Relaxed crystal structures

Ag2CdSiTe2Se2 (C2), relaxed in r2SCAN+rVV10:
{"group": "C2", "cell": {"a": 13.541, "b": 6.044, "c": 6.004, "beta": 114.75}, "sites": [["Ag", "4c", 0.2487, 0, 0.2842], ["Cd", "2a", 0, 0.533, 0], ["Si", "2b", 0, 0.051, 0.5], ["Te", "4c", 0.1277, 0.8039, 0.8387], ["Se", "4c", 0.1102, 0.253, 0.3738]]}

Cs2TeSe2 (Cmc21), relaxed in r2SCAN+rVV10:
{"group": "Cmc2_1", "cell": {"a": 8.021, "b": 11.588, "c": 8.278}, "sites": [["Cs", "4a", 0, 0.4267, 0.165], ["Cs", "4a", 0, 0.0971, 0.3673], ["Te", "4a", 0, 0.2208, 0.8161], ["Se", "8b", 0.2433, 0.167, 0.0033]]}

Cs2TeSeS (Cc), relaxed in r2SCAN+rVV10:
{"group": "Cc", "cell": {"a": 7.894, "b": 11.447, "c": 8.2, "beta": 89.36}, "sites": [["Cs", "4a", 0.005, 0.429, 0.165], ["Cs", "4a", 0.0218, 0.1, 0.3636], ["Te", "4a", 0.0252, 0.2206, 0.8164], ["Se", "4a", 0.7744, 0.1611, 0.0018], ["S", "4a", 0.2547, 0.1714, 0.996]]}

Rb2TeS2 (Cmc21), relaxed in r2SCAN+rVV10:
{"group": "Cmc2_1", "cell": {"a": 7.621, "b": 10.672, "c": 7.79}, "sites": [["Rb", "4a", 0, 0.4288, 0.165], ["Rb", "4a", 0, 0.1055, 0.3582], ["Te", "4a", 0, 0.2199, 0.8084], ["S", "8b", 0.2405, 0.1598, -0.004]]}

Cs2OTe2 (Cc), relaxed in r2SCAN+rVV10:
{"group": "Cc", "cell": {"a": 8.245, "b": 11.031, "c": 8.966, "beta": 89.22}, "sites": [["Cs", "4a", 0.005, 0.492, 0.165], ["Cs", "4a", 0.0415, 0.1347, 0.4227], ["Te", "4a", 0.1607, 0.1999, 0.8381], ["Te", "4a", 0.8942, 0.1721, 0.0289], ["O", "4a", 0.3419, 0.1262, 0.9353]]}

K3TeSe2Cl (Amm2), relaxed in r2SCAN+rVV10:
{"group": "Amm2", "cell": {"a": 5.685, "b": 10.063, "c": 7.992}, "sites": [["Cl", "2a", 0, 0, 0], ["K", "2b", 0.5, 0, 0.103], ["K", "4d", 0, 0.2802, 0.1963], ["Te", "2b", 0.5, 0, 0.6172], ["Se", "4e", 0.5, 0.2005, 0.4248]]}

K3Se3Cl (Amm2), relaxed in r2SCAN+rVV10:
{"group": "Amm2", "cell": {"a": 5.588, "b": 9.946, "c": 7.883}, "sites": [["Cl", "2a", 0, 0, 0], ["K", "2b", 0.5, 0, 0.1132], ["K", "4d", 0, 0.2876, 0.2009], ["Se", "2b", 0.5, 0, 0.626], ["Se", "4e", 0.5, 0.1913, 0.4472]]}

K2NaTeSe2Cl (Amm2), relaxed in r2SCAN+rVV10:
{"group": "Amm2", "cell": {"a": 5.521, "b": 9.793, "c": 7.754}, "sites": [["Cl", "2a", 0, 0, 0], ["Na", "2b", 0.5, 0, 0.0849], ["K", "4d", 0, 0.2819, 0.1729], ["Te", "2b", 0.5, 0, 0.5942], ["Se", "4e", 0.5, 0.2021, 0.3898]]}

K3TeSeSCl (Pm), relaxed in r2SCAN+rVV10:
{"group": "Pm", "cell": {"a": 6.29, "b": 5.65, "c": 6.392, "beta": 102.68}, "sites": [["Cl", "1a", 0, 0, 0], ["K", "1b", 0.1021, 0.5, 0.1054], ["K", "1a", 0.4829, 0, 0.9221], ["K", "1a", 0.9182, 0, 0.4731], ["Te", "1b", 0.624, 0.5, 0.5994], ["Se", "1b", 0.2273, 0.5, 0.6269], ["S", "1b", 0.6209, 0.5, 0.2237]]}

K3TeSeSBr (Pm), relaxed in r2SCAN:
{"group": "Pm", "cell": {"a": 6.483, "b": 5.777, "c": 6.595, "beta": 102.29}, "sites": [["Br", "1a", 0, 0, 0], ["K", "1b", 0.126, 0.5, 0.1279], ["K", "1a", 0.4841, 0, 0.9152], ["K", "1a", 0.9126, 0, 0.4778], ["Te", "1b", 0.6249, 0.5, 0.6022], ["Se", "1b", 0.2402, 0.5, 0.6354], ["S", "1b", 0.63, 0.5, 0.239]]}

Rb2Sn2Te3 (I213), relaxed in r2SCAN:
{"group": "I2_13", "cell": {"a": 11.163}, "sites": [["Rb", "8a", 0.2077, 0.2077, 0.2077], ["Sn", "8a", 0.9976, 0.9976, 0.9976], ["Te", "12b", 0.9309, 0, 0.25]]}

Cs4Te2Se3S (P1), relaxed in r2SCAN+rVV10:
{"group": "P1", "cell": {"a": 7.002, "b": 6.996, "c": 8.242, "alpha": 89.96, "beta": 89.6, "gamma": 110.68}, "sites": [["Cs", "1a", 0.575, 0.431, 0.165], ["Cs", "1a", 0.4323, 0.5768, 0.6555], ["Cs", "1a", 0.9043, 0.1067, 0.3644], ["Cs", "1a", 0.1145, 0.9227, 0.856], ["Te", "1a", 0.7864, 0.2344, 0.8115], ["Te", "1a", 0.2352, 0.8006, 0.3116], ["Se", "1a", 0.5998, 0.9293, -0.003], ["Se", "1a", 0.9328, 0.6053, 0.4985], ["Se", "1a", 0.0827, 0.4258, -0.0017], ["S", "1a", 0.4131, 0.0797, 0.4909]]}

Cs4Te2Se3S (Pm), relaxed in r2SCAN+rVV10:
{"group": "Pm", "cell": {"a": 8.021, "b": 10.579, "c": 4.312, "beta": 89.91}, "sites": [["Cs", "2c", 0, 0.3047, 0.97], ["Cs", "2c", 0.5088, 0.1999, 0.4514], ["Te", "1a", 0.0078, 0, 0.3996], ["Te", "1b", 0.5208, 0.5, 0.8791], ["Se", "1a", 0.25, 0, -0.0272], ["Se", "1a", 0.7649, 0, -0.0263], ["Se", "1b", 0.2701, 0.5, 0.4913], ["S", "1b", 0.7514, 0.5, 0.4984]]}

Cs4Te2Se3S (Pm), relaxed in r2SCAN+rVV10:
{"group": "Pm", "cell": {"a": 7.937, "b": 10.368, "c": 4.539, "beta": 89.91}, "sites": [["Cs", "2c", 0, 0.3022, 0.055], ["Cs", "2c", 0.509, 0.2025, 0.441], ["Te", "1a", 0.0079, 0, 0.5827], ["Te", "1b", 0.5203, 0.5, 0.9024], ["Se", "1a", 0.2586, 0, -0.0576], ["Se", "1a", 0.7557, 0, -0.0583], ["Se", "1b", 0.263, 0.5, 0.5572], ["S", "1b", 0.7567, 0.5, 0.5615]]}
